Relaxed structures from a DFT study of these cases:
- S in place of one Pt atom 1.0 Å below the Si-terminated PtSi(011) surface; axes b < a < c
- S in place of one Pt atom 4.0 Å below the Si-terminated PtSi(011) surface; axes b < a < c

They can include metastable forms, forms that only their symmetry keeps from distorting, and reference structures, such as a clean host or a free molecule. Many lattices were held, and may come from another functional. Learned potentials proposed many of the starting structures, and made any amorphous part.

A slab (31 Pt, 1 S and 32 Si atoms), relaxed in rev-vdW-DF2 with the first 20 atoms held:
64
Lattice="8.9815 0 0 -1.863 8.7861 0 0 0 24.9" pbc="T T F"
Si 0.197 2.176 5.5
Si 5.962 3.749 5.5
Si 3.756 6.569 5.5
Si 0.54 8.143 5.5
Pt 2.426 1.629 6.359
Pt 6.959 1.682 6.359
Pt 5.985 6.022 6.359
Pt 1.537 6.075 6.359
Pt -0.69 4.241 6.709
Pt 3.758 4.189 6.709
Pt -1.664 8.582 6.709
Pt 2.869 8.634 6.709
Si 4.755 2.121 7.567
Si 1.539 3.695 7.567
Si -0.667 6.514 7.567
Si 5.098 8.088 7.567
Si 1.659 0.991 8.597
Si 7.425 2.565 8.597
Si 5.218 5.384 8.597
Si 2.002 6.958 8.597
Pt 3.864 0.468 9.495
Pt 8.391 0.519 9.515
Pt 7.42 4.876 9.494
Pt 2.986 4.925 9.554
Pt 5.221 3.039 9.822
Pt 0.724 3.08 9.764
Pt -0.219 7.424 9.805
Pt 4.289 7.483 9.799
Si 2.977 2.557 10.595
Si 6.53 6.959 10.641
Si 6.161 0.948 10.718
Si 0.747 5.344 10.662
Si -0.161 1.431 11.723
Si 6.592 4.24 11.717
Si 1.225 8.65 11.731
Si 3.417 5.853 11.768
Pt -0.16 3.738 12.505
Pt 4.403 3.747 12.619
Pt -1.005 8.155 12.587
Pt 3.418 8.147 12.658
Pt 2.142 1.939 12.755
Pt 5.705 6.331 12.81
Pt 1.205 6.311 12.86
Pt 6.678 1.86 12.997
Si 4.38 1.462 13.744
Si 2.085 4.18 13.693
Si -1.032 5.81 13.694
Si 5.793 8.589 13.875
Si 0.984 0.44 14.88
Si 7.849 3.096 14.897
Si 4.694 4.685 14.908
Si 2.42 7.625 15.002
Pt 1.13 2.764 15.515
Pt 4.709 7.128 15.51
Pt 3.23 0.893 15.706
Pt 5.621 2.523 15.727
Pt 0.144 7.027 15.651
Pt 6.934 5.226 15.781
Pt 2.453 5.256 15.781
Si 6.866 7.623 16.461
Si 6.48 0.485 16.602
Si 3.391 3.129 16.732
Si 0.188 4.716 16.72
S 8.206 0.324 17.955

A slab (31 Pt, 1 S and 32 Si atoms), relaxed in rev-vdW-DF2 with the first 20 atoms held:
64
Lattice="8.9815 0 0 -1.863 8.7861 0 0 0 24.9" pbc="T T F"
Si 0.197 2.176 5.5
Si 5.962 3.749 5.5
Si 3.756 6.569 5.5
Si 0.54 8.143 5.5
Pt 2.426 1.629 6.359
Pt 6.959 1.682 6.359
Pt 5.985 6.022 6.359
Pt 1.537 6.075 6.359
Pt -0.69 4.241 6.709
Pt 3.758 4.189 6.709
Pt -1.664 8.582 6.709
Pt 2.869 8.634 6.709
Si 4.755 2.121 7.567
Si 1.539 3.695 7.567
Si -0.667 6.514 7.567
Si 5.098 8.088 7.567
Si 1.659 0.991 8.597
Si 7.425 2.565 8.597
Si 5.218 5.384 8.597
Si 2.002 6.958 8.597
Pt 3.875 0.461 9.511
Pt 8.393 0.529 9.514
Pt 2.961 4.911 9.481
Pt 7.429 4.864 9.53
Pt 0.721 3.082 9.825
Pt 5.177 3.053 9.791
Pt -0.204 7.458 9.807
Pt 4.304 7.444 9.885
Si 6.559 6.959 10.512
Si 2.967 2.563 10.634
Si 0.775 5.362 10.639
Si 6.153 0.959 10.657
Si 6.635 4.099 11.7
Si 3.445 5.879 11.726
Si 1.19 8.672 11.74
Si -0.167 1.424 11.757
Pt -0.124 3.678 12.692
Pt 4.419 3.889 12.668
S 6.373 6.377 12.707
Pt 3.409 8.165 12.655
Pt -1.024 8.261 12.736
Pt 6.607 1.902 12.837
Pt 2.193 1.967 12.825
Pt 1.225 6.325 12.793
Si 2.147 4.214 13.749
Si 4.392 1.495 13.757
Si 5.547 8.45 13.838
Si -0.819 5.724 13.888
Si 2.601 7.551 14.947
Si 1.207 0.337 15.011
Si 7.989 3.115 14.994
Si 4.776 4.716 14.973
Pt 1.298 2.669 15.638
Pt 0.314 6.986 15.642
Pt 5.714 2.577 15.66
Pt 3.47 0.855 15.85
Pt 4.839 7.031 15.783
Pt 7.925 0.81 15.874
Pt 2.528 5.238 15.863
Pt 7.011 5.215 15.875
Si 5.67 0.335 16.848
Si 3.514 3.151 16.822
Si 7.087 7.501 16.832
Si 0.308 4.702 16.853

A slab (31 Pt, 1 S and 32 Si atoms), relaxed in rev-vdW-DF2 with the first 20 atoms held:
64
Lattice="8.9815 0 0 -1.863 8.7861 0 0 0 24.9" pbc="T T F"
Si 0.197 2.176 5.5
Si 5.962 3.749 5.5
Si 3.756 6.569 5.5
Si 0.54 8.143 5.5
Pt 2.426 1.629 6.359
Pt 6.959 1.682 6.359
Pt 5.985 6.022 6.359
Pt 1.537 6.075 6.359
Pt -0.69 4.241 6.709
Pt 3.758 4.189 6.709
Pt -1.664 8.582 6.709
Pt 2.869 8.634 6.709
Si 4.755 2.121 7.567
Si 1.539 3.695 7.567
Si -0.667 6.514 7.567
Si 5.098 8.088 7.567
Si 1.659 0.991 8.597
Si 7.425 2.565 8.597
Si 5.218 5.384 8.597
Si 2.002 6.958 8.597
Pt 2.925 4.902 9.431
Pt 8.378 0.517 9.458
Pt 3.889 0.442 9.562
Pt 7.407 4.863 9.623
Pt 5.189 3.036 9.725
Pt -0.246 7.461 9.748
Pt 0.718 3.059 9.837
Pt 4.341 7.394 9.934
Si 6.177 0.931 10.629
Si 2.934 2.495 10.643
Si 0.733 5.357 10.601
Si 6.577 6.987 10.776
Si -0.149 1.43 11.728
Si 6.597 4.072 11.742
Si 3.382 5.869 11.692
Si 1.182 8.597 11.771
Pt 4.166 3.663 12.363
Pt -1.156 8.098 12.602
Pt -0.141 3.68 12.747
Pt 3.436 8.115 12.692
Pt 6.623 1.872 12.794
Pt 1.16 6.267 12.753
Pt 2.117 1.782 12.916
S 5.83 5.538 13.24
Si 2.151 4.164 13.704
Si 4.442 1.512 13.76
Si 5.647 8.395 13.771
Si -0.959 5.895 13.914
Si 1.302 0.323 14.919
Si 8.084 3.18 15.029
Si 2.755 7.567 14.97
Si 5.02 4.781 15.288
Pt 5.838 2.581 15.642
Pt 1.407 2.678 15.662
Pt 0.459 7.014 15.656
Pt 8.057 0.842 15.803
Pt 2.696 5.256 15.751
Pt 3.56 0.849 15.857
Pt 5.001 7.11 15.961
Pt 7.247 5.295 16.13
Si 5.791 0.376 16.823
Si 3.575 3.113 16.848
Si 0.538 4.703 16.829
Si 7.273 7.641 16.923
